Relaxed structures: amorphous As29S56.8Te14.2

A learned potential made each cell by melting and quenching, and set its density. DFT then relaxed only the atoms.

A cell of the glass (As24S47Te12), relaxed in r2SCAN-D3:
83
Lattice="13.2859 0 0 0 13.2859 0 0 0 13.2859" pbc="T T T"
S 7.062 12.373 0.195
As 9.277 11.938 0.341
S 8.478 8.56 0.652
S 0.641 3.547 0.861
Te 4.419 3.883 0.956
Te 6.336 5.849 0.988
As 1.135 12.911 1.032
S 8.183 2.232 1.125
As 2.105 5.338 1.19
As 6.462 0.837 1.452
S 2.74 11.347 1.584
As 1.877 9.308 1.808
As 11.269 5.112 1.852
S 11.29 9.828 1.877
Te 10.285 0.416 2.017
S 12.722 6.838 2.016
S 3.916 8.3 1.989
As 9.053 10.186 2.085
S 12.769 3.48 2.539
Te 5.567 9.844 2.949
Te 12.037 11.701 3.153
Te 3.208 1.759 3.674
S 10.301 5.682 3.81
Te 7.135 13.257 3.907
S 1.116 9.342 4.018
As 4.347 5.229 4.126
As 11.807 7.409 4.086
S 6.993 8.252 4.107
S 1.043 0.785 4.245
S 2.497 3.971 4.547
As 1.777 7.226 4.469
Te 4.578 12.547 4.595
S 7.484 4.133 4.663
S 5.57 3.392 4.754
S 9.64 9.881 5.486
S 13.251 6.466 5.613
S 11.276 0.761 5.817
As 11.778 2.999 5.754
As 8.534 2.493 5.913
S 3.393 7.962 5.9
S 1.278 12.974 5.953
S 4.49 6.238 6.183
As 7.57 9.054 6.179
S 8.165 6.916 6.721
S 10.003 3.809 6.988
S 10.733 10.749 7.028
S 12.52 9.782 7.202
As 12.899 0.462 7.397
S 6.992 1.965 7.495
S 13.225 2.707 7.481
As 5.824 3.888 7.811
S 9.632 7.304 8.093
S 2.721 11.333 8.137
Te 4.877 12.398 8.129
S 3.979 2.841 8.613
Te 2.372 4.711 8.774
As 2.959 9.362 9.319
S 4.044 6.333 9.402
S 5.315 9.263 9.367
S 13.251 6.865 9.631
Te 12.859 9.316 9.746
S 6.941 4.471 9.782
As 8.221 7.54 9.886
S 0.708 1.625 10.438
As 9.684 2.495 10.441
S 8.441 9.741 10.455
S 5.292 12.605 10.48
S 10.635 0.51 10.964
As 5.047 5.118 11.017
As 1.911 13.108 11.208
As 5.28 10.421 11.281
S 9.804 6.914 11.415
S 11.335 3.629 11.475
S 2.995 10.065 11.471
As 13.13 6.567 11.92
As 12.342 1.637 12.009
Te 7.535 2.876 12.029
S 5.823 6.915 12.135
As 9.877 9.057 12.145
S 2.154 6.122 12.403
S 12.98 8.687 12.375
S 0.19 12.098 12.403
S 2.789 0.724 13.105

A cell of the glass (As24S46Te11), relaxed in r2SCAN-D3:
81
Lattice="13.164 0 0 0 13.164 0 0 0 13.164" pbc="T T T"
S 5.408 0.464 0.149
Te 11.074 12.787 0.485
As 5.143 9.232 0.924
S 6.469 3.558 1.289
S 1.219 1.874 1.434
Te 0.265 11.569 1.368
S 2.776 3.147 1.653
As 2.05 8.106 1.67
S 0.05 5.446 1.859
As 4.059 11.229 1.937
As 5.804 1.573 2.12
As 11.859 3.617 2.052
As 7.508 11.861 2.155
S 9.838 4.678 2.334
S 3.385 6.383 2.334
As 9.115 9.006 2.378
S 7.891 0.863 2.631
As 1.886 4.808 3.015
S 11.068 8.151 3.094
S 2.774 9.74 3.129
Te 0.816 0.217 3.29
S 9.196 11.062 3.481
S 5.726 11.424 3.515
S 7.935 7.713 3.821
S 9.903 4.93 4.348
S 10.31 1.387 4.774
As 9.912 7.165 4.802
S 0.163 2.929 5.041
S 4.991 5.367 5.198
S 7.298 3.119 5.569
Te 3.671 1.434 5.659
As 3.489 11.944 5.785
S 4.732 8.981 6.015
As 10.958 12.659 6.004
S 12.805 6.132 6.247
As 11.364 2.666 6.258
As 1.178 4.492 6.292
Te 3.513 6.903 6.309
Te 8.148 10.246 6.358
As 0.434 9.992 6.525
Te 6.306 1.185 6.583
S 1.376 12.059 6.636
S 7.692 6.403 6.823
As 6.25 4.606 6.919
S 9.03 12.315 7.203
S 11.821 0.855 7.579
S 4.635 11.86 7.764
S 11.997 10.727 7.894
Te 10.628 8.281 8.073
S 1.623 8.862 8.173
As 4.958 9.648 8.17
S 0.848 3.489 8.33
S 7.194 9.688 8.545
Te 0.232 6.924 8.729
S 9.704 4.44 8.83
As 3.038 3.564 8.853
As 8.611 6.436 8.864
S 3.527 1.485 9.484
S 11.354 4.829 9.982
As 1.197 11.896 10.155
S 10.224 8.837 10.369
S 5.065 7.141 10.505
As 11.107 10.926 10.819
S 0.369 0.724 10.877
S 6.162 3.998 11.007
S 2.84 4.435 11.063
S 0.905 7.252 11.209
As 6.951 8.153 11.325
As 2.517 1.16 11.529
S 0.021 10.362 11.45
S 3.016 12.103 11.526
S 1.032 5.232 11.555
Te 7.454 0.697 12.095
Te 10.68 5.449 12.213
As 5.193 5.659 12.235
S 6.141 10.092 12.282
As 7.679 3.289 12.531
S 10.067 10.774 12.865
S 3.211 8.666 13.018
S 11.268 3.249 13.055
S 7.079 6.757 13.095

A cell of the glass (As22S44Te11), relaxed in r2SCAN-D3:
77
Lattice="12.9564 0 0 0 12.9564 0 0 0 12.9564" pbc="T T T"
S 11.747 1.963 0.123
S 1.301 8.882 0.169
S 8.157 2.048 0.256
S 4.363 7.671 0.592
S 7.546 8.921 0.569
As 12.807 10.587 0.67
S 5.826 11.967 0.913
As 3.208 9.656 1.09
S 1.324 12.241 1.487
S 9.678 5.026 1.737
S 9.871 12.612 1.808
As 3.355 3.08 2.146
As 12.017 2.405 2.334
S 5.543 3.385 2.347
S 11.613 4.648 2.347
S 4.511 12.312 2.476
Te 2.556 5.51 2.654
As 9.707 1.589 2.983
S 6.967 6.593 3
S 9.905 8.21 3.342
S 2.879 8.845 3.257
As 9.087 6.097 3.667
S 7.131 10.286 3.767
As 12.068 7.822 3.948
S 12.349 10.088 4.003
As 6.025 4.797 4.084
As 6.098 12.265 4.126
S 2.727 2.136 4.198
Te 1.749 10.533 4.533
S 3.973 5.532 4.612
S 10.126 0.764 5.018
As 5.574 9.277 5.128
S 4.403 1.687 5.242
S 4.652 11.334 5.636
Te 8.08 1.676 5.979
S 12.221 3.64 5.963
As 0.48 5.591 6.082
S 11.745 7.126 6.098
S 8.775 3.936 6.355
S 2.696 7.933 6.501
Te 9.983 10.368 6.966
Te 1.204 1.674 7.061
Te 4.931 3.167 7.098
As 8.008 7.675 7.201
S 6.571 9.42 7.16
As 10.655 3.914 7.653
As 2.261 9.601 7.987
S 2.847 0.191 8.183
S 11.971 11.042 8.152
S 0.898 5.57 8.295
As 3.026 6.456 8.256
S 10.56 1.787 8.362
S 6.782 6.329 8.609
S 9.283 8.772 8.71
S 0.1 9.394 8.698
As 4.258 1.564 9.172
Te 12.771 2.016 9.403
Te 7.809 0.6 9.675
S 2.789 8.166 9.703
S 2.609 2.631 10.391
S 8.945 4.113 10.435
As 8.102 6.245 10.43
S 11.703 7.096 10.714
S 6.54 11.974 11.012
As 7.34 2.705 11.242
Te 3.083 4.863 11.294
S 3.207 11.819 11.503
Te 11.907 4.91 11.627
S 12.744 11.636 11.598
S 6.462 5.966 11.951
As 5.958 8.222 12.034
As 4.941 0.183 12.12
As 1.403 0.096 12.34
S 8.983 9.721 12.307
As 9.887 0.627 12.745
S 1.146 4.909 12.711
Te 10.975 8.363 12.678

A cell of the glass (As24S47Te12), relaxed in r2SCAN-D3:
83
Lattice="13.2859 0 0 0 13.2859 0 0 0 13.2859" pbc="T T T"
S 2.251 12.62 0.035
S 6.402 4.638 0.344
S 12.497 6.695 0.307
S 9.978 9.267 0.301
As 13.257 4.611 0.447
Te 12.297 11.904 0.474
As 5.35 8.051 0.589
S 9.923 11.244 0.661
S 3.91 1.947 1.115
As 4.182 12.976 1.257
S 3.686 9.459 1.379
As 7.968 5.809 1.557
S 9.549 4.15 1.878
S 3.03 6.18 1.895
S 8.064 0.398 2.327
Te 10.668 8.108 2.447
Te 12.212 1.406 2.514
As 3.099 8.092 3.112
S 0.94 8.824 3.078
As 7.335 2.359 3.231
S 6.608 5.531 3.464
S 6.218 10.915 3.706
Te 1.852 3.076 3.985
As 9.857 4.587 4.073
Te 9.661 9.989 4.137
S 11.773 11.243 4.06
As 7.39 12.808 4.33
As 10.78 13.245 4.334
S 4.316 11.203 4.391
S 5.841 1.171 4.522
Te 12.349 3.359 4.501
S 8.872 2.744 4.937
S 1.345 12.566 4.911
As 7.463 6.982 4.976
S 12.77 6.34 5.069
As 0.103 8.549 5.157
Te 3.01 5.074 5.27
S 5.447 7.918 5.511
As 2.807 0.43 6.228
S 11.622 0.549 6.33
S 2.069 8.626 6.3
As 0.02 12.265 6.74
S 7.476 5.571 6.774
Te 4.395 11.648 6.785
Te 11.43 5.746 7.193
S 10.284 7.945 7.194
S 6.11 8.718 7.253
S 12.777 3.246 7.859
S 1.412 0.257 8.002
As 2.583 4.769 8.005
S 11.492 9.317 8.109
As 1.219 7.812 8.233
S 8.765 11.92 8.167
S 4.311 3.43 8.402
As 6.426 6.764 8.412
S 3.153 6.726 8.919
As 9.868 0.373 9.137
S 0.706 4.103 9.188
S 1.452 9.662 9.534
S 10.027 4.747 9.602
S 11.93 12.625 9.611
S 8.004 7.735 9.697
S 6.001 11.301 9.9
As 8.231 11.217 10.267
S 6.555 2.795 10.427
Te 11.262 9.111 10.529
As 4.35 3.368 10.7
As 8.259 5.691 10.681
S 3.271 1.411 10.905
S 0.427 8.863 11.092
S 8.821 13.263 11.118
As 11.477 5.8 11.267
Te 12.377 0.451 11.684
As 5.045 10.866 11.902
S 4.306 7.266 12.043
S 11.924 3.728 12.122
S 1.871 4.856 12.39
S 9.568 6.34 12.4
Te 7.425 2.654 12.655
S 5.687 12.815 12.837
As 2.19 1.581 12.918
S 6.649 9.561 12.866
As 2.297 6.942 13.138

A cell of the glass (As24S47Te12), relaxed in r2SCAN-D3:
83
Lattice="13.2859 0 0 0 13.2859 0 0 0 13.2859" pbc="T T T"
S 5.765 7.255 0.324
S 8.413 0.021 0.396
S 9.314 7.103 0.414
S 6.773 1.177 0.749
S 9.278 3.562 0.764
S 12.815 6.269 0.811
S 12.67 9.553 1.007
As 5.749 5.161 1.124
S 3.895 12.303 1.104
Te 1.32 2.902 1.26
S 9.82 10.734 1.322
S 0.563 7.953 1.417
As 7.569 8.11 1.469
As 5.497 0.018 2.382
S 3.264 2.519 2.425
S 11.78 5.607 2.461
As 8.883 12.446 2.469
S 6.811 11.507 2.584
S 11.46 1.534 2.671
As 11.238 9.762 2.799
As 9.853 3.159 2.911
Te 3.796 5.494 3.028
S 3.52 7.903 3.005
S 7.714 6.556 3.123
S 7.886 2.076 3.641
S 5.188 9.008 3.599
Te 13.017 11.552 3.55
Te 0.121 4.723 4.026
S 2.578 0.08 4.574
As 6.511 7.608 4.796
Te 12.362 2.003 4.917
S 7.99 9.306 5.24
Te 0.899 8.341 5.275
S 12.137 12.713 5.454
S 8.391 1.849 5.665
As 10.669 7.185 5.726
S 5.118 11.735 5.717
As 1.96 1.892 5.807
S 3.086 11.809 5.844
S 7.978 13.209 6.169
Te 2.42 6.464 6.744
S 12.255 8.484 6.712
S 8.938 8.292 6.751
S 6.593 4.825 6.939
As 5.877 0.089 7.134
S 10.465 5.43 7.178
S 1.496 0.696 7.598
S 13.282 3.603 7.609
S 5.686 8.542 7.787
Te 4.332 3.956 7.91
As 3.45 8.607 7.888
As 11.134 11.426 7.856
S 10.705 0.316 8.468
As 12.359 5.515 8.472
As 7.731 3.939 8.593
S 6.243 11.888 8.811
S 13.158 11.196 8.893
As 0.778 2.165 9.2
S 5.912 2.817 9.402
As 4.835 7.518 9.608
S 10.134 10.285 9.651
S 2.7 3.111 9.858
As 10.844 4.779 10.347
Te 1.804 5.831 10.369
As 9.724 13.107 10.452
As 4.259 9.712 10.617
As 12.045 10.641 10.8
Te 7.488 5.478 10.875
S 11.07 6.951 10.876
As 6.095 12.854 10.868
S 3.821 13.049 10.947
S 9.279 2.005 11.098
S 1.274 8.206 11.065
As 8.977 7.585 11.494
S 11.536 12.689 11.74
S 12.179 3.738 11.874
Te 6.358 10.433 11.954
S 2.838 8.855 12.218
S 4.499 4.313 12.684
S 1.522 1.146 12.843
As 10.692 2.246 12.831
As 3.782 0.807 12.974
Te 2.413 5.383 13.11

A cell of the glass (As24S46Te11), relaxed in r2SCAN-D3:
81
Lattice="13.164 0 0 0 13.164 0 0 0 13.164" pbc="T T T"
S 13.05 6.433 0.248
S 0.276 11.867 0.176
S 11.209 5.69 0.711
S 11.367 3.632 0.802
Te 3.946 10.819 0.843
S 6.448 1.039 0.973
As 4.917 6.708 0.993
S 8.223 10.047 1.051
S 3.061 5.461 1.355
S 6.573 5.229 1.728
As 10.205 12.577 1.935
Te 8.352 1.946 2.253
S 11.985 0.757 2.508
As 6.58 9.454 2.52
As 0.044 12.01 2.49
S 2.543 2.384 2.559
Te 13.096 7.216 2.641
S 5.465 11.4 2.648
S 11.353 10.75 2.809
S 1.663 8.842 3.035
S 7.512 6.584 3.072
As 3.729 4.28 3.206
As 9.351 5.201 3.31
S 8.703 13.137 3.565
S 4.588 7.262 4.237
As 1.193 2.63 4.382
Te 8.276 9.585 4.601
As 4.101 0.489 4.8
S 5.528 2.248 4.806
S 2.143 4.692 4.792
S 10.562 6.406 4.796
S 8.597 3.84 4.949
As 2.59 8.066 5.008
S 3.351 10.095 5.699
S 2.166 1.221 5.856
S 11.544 12.448 6.145
As 5.713 6.76 6.172
As 9.25 5.466 6.421
S 11.607 1.252 6.654
S 5.126 12.84 6.681
Te 6.71 9.156 6.781
Te 1.332 10.602 6.9
As 5.913 1.797 7.052
S 8.088 1.392 7.153
S 0.606 6.84 7.537
S 10.788 4.29 7.569
S 11.344 9.764 7.553
As 9.961 11.6 7.556
As 1.371 4.802 7.822
S 4.14 7.077 7.806
S 3.676 5.153 8.314
S 10.559 8.206 8.62
As 12.045 1.467 8.894
Te 9.001 3.298 8.876
S 2.628 1.946 9.102
S 1.815 10.08 9.17
S 10.78 12.739 9.462
S 7.347 6.744 9.668
As 1.087 0.412 9.79
Te 1.302 7.782 9.898
S 0.585 4.581 10.001
As 8.769 0.561 10.466
As 7.732 8.837 10.457
Te 6.224 3.152 10.626
As 11.726 7.924 10.568
As 5.918 11.711 10.655
As 2.162 3.212 10.942
S 9.957 4.691 10.944
S 5.633 9.501 10.993
S 11.814 10.029 11.206
As 6.991 5.601 11.594
S 8.003 11.91 11.608
S 0.784 1.574 11.72
S 4.87 6.352 11.914
S 10.287 1.248 11.98
S 1.845 8.913 12.197
S 4.43 12.392 12.266
As 9.49 3.305 12.598
Te 8.643 8.065 12.929
As 13.051 9.665 13.099
Te 5.145 2.759 13.161
